Relaxed point defects in ZnS (Pa-3)

Each is one defect in a periodic cell, named by the atoms that it adds and removes. Nearby atoms may have rearranged, and its site needn't be the most stable one. Unless it was free, the lattice is the bulk crystal's, which may come from another functional.

P in place of one S atom (PS31Zn32, charge +1), relaxed in r2SCAN+rVV10:
64
Lattice="6.591 -6.591 -6.591 6.591 6.591 -6.591 6.591 -6.591 6.591" pbc="T T T"
Zn 14.198 -1.028 -10.879
Zn 10.897 -2.291 -8.859
S 8.939 -0.953 -8.925
Zn 12.127 0.987 -8.883
Zn 8.891 -5.573 -7.604
Zn 15.446 -5.526 -7.562
Zn 14.199 -2.287 -7.614
Zn 8.875 1.016 -7.61
Zn 7.733 4.263 -7.592
S 10.839 -4.256 -7.542
S 12.229 -0.968 -7.536
P 7.245 -5.94 -5.931
S 14.102 -5.637 -5.612
Zn 12.142 -4.332 -5.568
S 8.921 -2.398 -5.645
S 15.509 -2.345 -5.641
Zn 10.928 -1.038 -5.574
S 7.558 0.928 -5.635
S 8.96 4.203 -5.599
Zn 17.447 -7.6 -5.457
Zn 5.602 2.265 -5.542
S 12.233 -8.927 -4.251
Zn 14.199 -7.619 -4.301
S 10.764 -5.653 -4.28
Zn 8.919 -4.252 -4.258
Zn 15.424 -4.294 -4.298
S 5.654 -2.337 -4.261
Zn 7.627 -1.03 -4.317
S 10.849 0.934 -4.254
Zn 8.874 2.243 -4.288
S 17.384 -5.6 -4.235
S 12.243 -2.321 -4.185
S 5.628 4.216 -4.225
S 7.531 -4.27 -2.405
Zn 10.825 -2.361 -2.362
S 2.377 -0.965 -2.367
Zn 10.892 -8.85 -2.294
S 8.928 -7.539 -2.339
Zn 12.133 -5.572 -2.273
S 14.107 -4.253 -2.328
Zn 4.332 -2.287 -2.303
S 9.01 -0.933 -2.312
Zn 5.559 1.015 -2.297
S 7.529 2.326 -2.344
S 10.806 -10.806 -0.965
Zn 14.175 -8.871 -1.05
S 12.219 -7.531 -0.961
Zn 8.848 -5.567 -1.03
S 4.253 -4.248 -0.962
Zn 7.619 -2.256 -1.041
S 5.657 -0.96 -0.975
S 10.853 -4.188 -0.948
S 12.564 -0.618 -0.625
S 7.54 -5.618 0.931
S 8.934 -2.333 0.934
Zn 12.163 -10.882 1.013
Zn 10.894 -7.623 1.008
Zn 5.563 -4.305 1.008
Zn 4.312 -1.061 0.976
Zn 7.646 -7.576 2.278
S 10.83 -5.65 2.321
Zn 8.885 -4.307 2.25
S 7.581 -4.228 4.212
Zn 5.582 -5.444 4.26

P in place of one S atom (PS71Zn72, charge -1), relaxed in r2SCAN+rVV10:
144
Lattice="0 -6.591 -13.182 -13.182 0 6.591 -6.591 13.182 0" pbc="T T T"
Zn -0.955 -4.345 -12.18
S -5.647 0.952 -12.227
Zn -4.318 -4.309 -10.906
Zn -5.571 -1.012 -10.898
Zn -4.321 2.28 -10.902
Zn -5.585 5.643 -10.938
S -2.365 -5.615 -10.836
S -7.545 4.228 -10.828
Zn -7.619 -5.574 -8.857
S -5.643 -4.245 -8.936
Zn -8.858 -2.277 -8.861
Zn -2.26 -2.27 -8.867
S -10.835 -0.952 -8.928
S -4.242 -0.95 -8.93
Zn -7.608 1.026 -8.869
S -12.226 2.344 -8.931
S -5.639 2.345 -8.927
Zn -8.859 4.314 -8.873
S -10.839 5.638 -8.932
Zn -7.594 7.636 -8.898
S -8.932 -4.236 -7.553
Zn -12.137 -2.307 -7.592
Zn -5.571 -2.274 -7.61
Zn -10.908 1.015 -7.599
Zn -4.314 1.023 -7.605
Zn -12.17 4.323 -7.609
Zn -5.573 4.328 -7.612
S -7.543 5.652 -7.551
Zn -10.902 7.615 -7.618
Zn -10.939 -5.594 -7.542
S -2.343 -4.244 -7.544
S -7.535 -0.941 -7.541
S -15.517 2.338 -7.543
S -8.935 2.345 -7.536
S -14.143 5.637 -7.529
P -12.239 -5.642 -5.647
Zn -7.625 -4.304 -5.583
S -10.816 -2.308 -5.631
S -4.248 -2.334 -5.635
Zn -15.45 -1.023 -5.568
Zn -8.869 -1.003 -5.572
Zn -2.273 -1.012 -5.558
S -12.237 0.959 -5.634
S -5.634 0.963 -5.633
Zn -14.204 2.289 -5.566
Zn -7.605 2.289 -5.57
S -17.425 4.23 -5.616
S -10.839 4.256 -5.639
S -4.245 4.254 -5.63
Zn -8.865 5.579 -5.585
S -5.633 7.545 -5.64
S -12.227 7.554 -5.648
Zn -7.607 8.867 -5.582
Zn -15.483 5.588 -5.544
Zn -10.935 -4.345 -4.346
S -0.946 -2.347 -4.25
Zn -12.176 -1.03 -4.309
Zn -5.579 -1.011 -4.308
Zn -10.911 2.282 -4.315
Zn -4.299 2.282 -4.307
Zn -12.172 5.585 -4.319
Zn -5.568 5.585 -4.307
Zn -10.907 8.872 -4.316
S -14.143 -2.338 -4.238
S -7.542 -2.332 -4.246
S -15.528 0.958 -4.245
S -8.931 0.969 -4.242
S -2.334 0.956 -4.232
S -14.131 4.253 -4.24
S -7.541 4.262 -4.249
S -8.933 7.547 -4.247
S -15.488 7.551 -4.221
Zn -8.873 -2.282 -2.278
S -10.839 -0.946 -2.34
S -4.25 -0.948 -2.346
Zn -14.202 1.018 -2.279
Zn -7.609 1.02 -2.274
S -12.232 2.348 -2.343
S -5.648 2.352 -2.349
Zn -15.452 4.323 -2.267
Zn -8.862 4.318 -2.279
S -17.417 5.626 -2.336
S -10.838 5.643 -2.346
S -4.242 5.645 -2.339
Zn -14.179 7.607 -2.276
Zn -7.597 7.617 -2.281
S -12.217 8.944 -2.337
S -5.636 8.945 -2.336
S -18.817 8.962 -2.313
Zn -8.867 10.902 -2.278
Zn -12.164 -2.271 -1.009
Zn -10.908 1.02 -1.023
Zn -4.312 1.031 -1.029
S -8.936 2.348 -0.951
S -2.365 2.354 -0.958
Zn -12.16 4.319 -1.018
Zn -5.569 4.321 -1.018
S -7.542 5.641 -0.951
Zn -17.493 7.605 -1.037
Zn -10.903 7.611 -1.012
Zn -4.315 7.62 -1.01
Zn -12.16 10.916 -1.011
S -7.553 12.219 -0.958
S -7.547 -0.952 -0.949
S -14.133 -0.942 -0.936
S -15.522 2.344 -0.945
S -14.121 5.64 -0.938
S -15.514 8.931 -0.949
S -8.931 8.927 -0.95
S -12.224 0.952 0.948
S -5.641 0.959 0.943
S -10.835 4.253 0.949
Zn -8.863 -1.02 1.028
Zn -14.196 2.273 1.026
Zn -7.608 2.281 1.019
S -4.251 4.256 0.954
Zn -15.454 5.573 1.029
Zn -8.866 5.573 1.021
S -12.227 7.545 0.958
Zn -14.198 8.872 1.02
Zn -7.617 8.872 1.029
S -17.419 10.838 0.952
S -10.829 10.847 0.953
Zn -8.837 12.182 1.041
Zn -12.152 -1.022 2.284
S -8.927 0.956 2.342
Zn -10.898 2.277 2.277
S -14.127 4.25 2.346
S -7.539 4.252 2.343
Zn -12.155 5.571 2.29
S -8.939 7.538 2.349
Zn -17.498 8.872 2.281
Zn -10.902 8.877 2.277
S -14.123 10.841 2.348
Zn -12.155 12.174 2.275
S -15.52 7.549 2.35
S -12.203 2.345 4.228
S -17.417 12.224 4.23
Zn -14.175 1.039 4.349
Zn -15.45 4.308 4.318
Zn -14.19 7.597 4.323
Zn -15.46 10.905 4.316
S -14.12 5.626 5.644
Zn -18.738 10.939 5.595

P in place of one S atom (PS71Zn72, atomic moments summing to 0.6 μB), relaxed in r2SCAN+rVV10:
144
Lattice="0 -6.591 -13.182 -13.182 0 6.591 -6.591 13.182 0" pbc="T T T"
Zn -0.988 -4.299 -12.164
S -5.642 0.947 -12.229
Zn -4.329 -4.306 -10.907
Zn -5.574 -1.017 -10.898
Zn -4.322 2.265 -10.894
Zn -5.572 5.609 -10.89
S -2.364 -5.616 -10.84
S -7.541 4.231 -10.816
Zn -7.602 -5.577 -8.876
S -5.639 -4.243 -8.933
Zn -8.856 -2.275 -8.871
Zn -2.281 -2.274 -8.857
S -10.838 -0.96 -8.928
S -4.249 -0.951 -8.927
Zn -7.612 1.014 -8.866
S -12.23 2.346 -8.935
S -5.641 2.331 -8.924
Zn -8.869 4.306 -8.861
S -10.837 5.64 -8.933
Zn -7.629 7.597 -8.884
Zn -10.896 -5.572 -7.584
S -8.924 -4.242 -7.563
Zn -12.174 -2.305 -7.628
Zn -5.571 -2.275 -7.604
Zn -10.908 1.016 -7.616
Zn -4.312 1.017 -7.597
Zn -12.162 4.319 -7.609
Zn -5.576 4.304 -7.606
Zn -10.904 7.615 -7.613
S -2.337 -4.247 -7.537
S -7.541 -0.954 -7.534
S -15.519 2.339 -7.544
S -8.937 2.337 -7.536
S -14.132 5.639 -7.54
S -7.544 5.638 -7.539
P -12.28 -5.681 -5.691
S -5.64 7.553 -5.65
Zn -7.615 -4.316 -5.592
S -10.852 -2.362 -5.642
S -4.238 -2.341 -5.632
Zn -15.465 -1.019 -5.576
Zn -8.863 -1.025 -5.567
S -12.23 0.946 -5.643
S -5.635 0.951 -5.628
Zn -14.204 2.271 -5.567
Zn -7.61 2.271 -5.568
S -17.435 4.229 -5.617
S -4.249 4.249 -5.635
S -10.838 4.252 -5.637
Zn -15.478 5.552 -5.582
Zn -8.864 5.573 -5.568
S -12.233 7.548 -5.641
Zn -7.61 8.882 -5.563
Zn -2.267 -1.015 -5.548
Zn -10.865 -4.289 -4.281
Zn -12.184 -1.026 -4.317
Zn -5.56 -1.021 -4.304
Zn -10.91 2.278 -4.32
Zn -4.313 2.283 -4.308
Zn -12.165 5.577 -4.311
Zn -5.575 5.582 -4.318
S -15.529 7.536 -4.258
Zn -10.906 8.868 -4.315
S -14.155 -2.333 -4.234
S -7.536 -2.35 -4.248
S -0.938 -2.328 -4.218
S -15.526 0.95 -4.24
S -8.939 0.949 -4.245
S -2.338 0.962 -4.239
S -7.541 4.246 -4.246
S -14.131 4.251 -4.249
S -8.93 7.551 -4.241
S -10.838 -0.957 -2.357
S -18.828 8.923 -2.365
Zn -8.855 -2.274 -2.276
S -4.225 -0.942 -2.328
Zn -14.196 1.011 -2.273
Zn -7.606 1.022 -2.281
S -12.232 2.349 -2.349
S -5.646 2.351 -2.345
Zn -15.445 4.308 -2.272
Zn -8.859 4.317 -2.275
S -17.418 5.616 -2.33
S -10.831 5.647 -2.347
S -4.25 5.647 -2.349
Zn -14.195 7.611 -2.275
Zn -7.601 7.62 -2.274
S -12.225 8.944 -2.342
S -5.63 8.936 -2.347
Zn -8.834 10.938 -2.241
Zn -12.161 -2.274 -1.026
S -7.537 -0.95 -0.954
Zn -10.907 1.021 -1.033
Zn -4.314 1.039 -1.015
S -8.935 2.344 -0.955
S -2.358 2.361 -0.952
Zn -12.157 4.324 -1.023
Zn -5.573 4.326 -1.023
S -7.544 5.648 -0.951
Zn -17.499 7.598 -1.036
Zn -10.897 7.621 -1.021
Zn -4.313 7.611 -1.015
S -15.527 8.933 -0.958
Zn -12.154 10.916 -1.014
S -14.131 -0.958 -0.937
S -15.518 2.338 -0.945
S -14.127 5.642 -0.95
S -8.918 8.954 -0.944
S -7.476 12.289 -0.888
S -12.221 0.954 0.94
S -5.644 0.957 0.947
S -10.834 4.255 0.945
S -4.256 4.254 0.949
S -12.225 7.547 0.948
S -17.425 10.836 0.94
Zn -8.863 -1.021 1.018
Zn -14.192 2.28 1.023
Zn -7.609 2.28 1.015
Zn -15.457 5.569 1.019
Zn -8.865 5.571 1.019
Zn -14.198 8.864 1.016
Zn -7.609 8.862 1.038
S -10.834 10.844 0.959
Zn -8.864 12.166 1.062
Zn -12.142 -1.01 2.275
S -8.927 0.951 2.337
Zn -10.89 2.28 2.259
S -7.54 4.248 2.342
S -14.13 4.253 2.344
Zn -12.156 5.575 2.28
S -15.523 7.543 2.342
Zn -17.493 8.869 2.271
Zn -10.905 8.871 2.277
S -14.127 10.837 2.338
Zn -12.164 12.173 2.28
S -8.94 7.535 2.35
S -12.206 2.34 4.217
S -17.409 12.224 4.231
Zn -14.193 1.064 4.315
Zn -15.463 4.315 4.312
Zn -14.194 7.603 4.311
Zn -15.446 10.903 4.31
S -14.131 5.632 5.639
Zn -18.71 10.898 5.577
